Relaxed structures: P4/nmm TaMoN(001) on Fm-3m NbC(100)

1 cell of TaMoN(001) on 1 of NbC(100), with [010] along [011]; the film is strained by +3.0% and +3.0% in the plane and −1.7% along its normal. The learned potential PET-MAD placed the film on the substrate, for up to three pairs of terminations. DFT then relaxed up to 6 Å on each side of the interface, with the rest of the substrate held and the rest of the film rigid, and the same atoms of each slab alone.

The interface (6 C, 4 Mo, 4 N, 6 Nb and 4 Ta atoms), relaxed in r2SCAN+rVV10:
24
Lattice="3.1643 0 0 0 3.1643 0 0 0 40.32" pbc="T T F"
C 0.004 0 6.797
Nb 1.586 1.584 7.014
Nb 0.002 0 9.134
C 1.584 1.581 9.079
C 0 0 11.331
Nb 1.582 1.582 11.331
Nb 0 0 13.618
C 1.582 1.582 13.552
Nb 1.582 1.582 15.782
C 0 3.164 15.807
Nb 0 3.164 17.951
C 1.583 1.581 18.091
N 0.001 3.163 20.17
Ta 1.583 1.582 20.348
Mo 0 3.164 22.262
Mo 1.583 1.582 23.693
Ta 0.002 0.001 25.516
N 1.584 1.583 25.849
N 0.002 0.001 27.726
Ta 1.584 1.583 28.061
Mo 3.159 3.16 29.879
Mo 1.579 1.578 31.33
Ta 3.163 3.158 33.119
N 1.579 1.576 33.487

The strained slab of P4/nmm TaMoN(001) alone (4 Mo, 4 N and 4 Ta atoms), relaxed in r2SCAN+rVV10:
12
Lattice="3.1643 0 0 0 3.1643 0 0 0 26.88" pbc="T T F"
N 0.005 0.001 6.747
Ta 1.588 1.585 7.124
Mo 0.004 0.001 8.908
Mo 1.586 1.584 10.351
Ta 0.005 0.002 12.167
N 1.587 1.584 12.501
N 0.005 0.002 14.377
Ta 1.587 1.584 14.713
Mo 3.163 3.162 16.53
Mo 1.582 1.579 17.981
Ta 0.002 3.159 19.77
N 1.582 1.578 20.138
